Relaxed structures: Fr2PtF5

In Fr2PtF5, every Fr atom was replaced by Rb or Cs. Each began in the structure of Fr2PtF5, and the atoms and the lattice relaxed within its symmetry.

Rb2PtF5 (P4/mmm), relaxed in PBEsol (VASP):
{"group": "P4/mmm", "cell": {"a": 5.997, "c": 4.344}, "sites": [["F", "1b", 0, 0, 0.5], ["F", "4j", 0.2336, 0.2336, 0], ["Pt", "1a", 0, 0, 0], ["Rb", "2e", 0, 0.5, 0.5]]}

Cs2PtF5 (P4/mmm), relaxed in PBEsol (VASP):
{"group": "P4/mmm", "cell": {"a": 6.283, "c": 4.408}, "sites": [["Cs", "2e", 0, 0.5, 0.5], ["F", "1b", 0, 0, 0.5], ["F", "4j", 0.2232, 0.2232, 0], ["Pt", "1a", 0, 0, 0]]}

Cs2PtF5 (P4/mmm), held on the lattice of Fr2PtF5, relaxed in r2SCAN (VASP):
{"group": "P4/mmm", "cell": {"a": 6.486, "c": 4.455}, "sites": [["Cs", "2e", 0, 0.5, 0.5], ["F", "1b", 0, 0, 0.5], ["F", "4j", 0.2172, 0.2172, 0], ["Pt", "1a", 0, 0, 0]]}

Cs2PtF5 (P4/mmm), held on the lattice of Fr2PtF5, relaxed in PBEsol (VASP):
{"group": "P4/mmm", "cell": {"a": 6.42, "c": 4.435}, "sites": [["Cs", "2e", 0, 0.5, 0.5], ["F", "1b", 0, 0, 0.5], ["F", "4j", 0.2186, 0.2186, 0], ["Pt", "1a", 0, 0, 0]]}
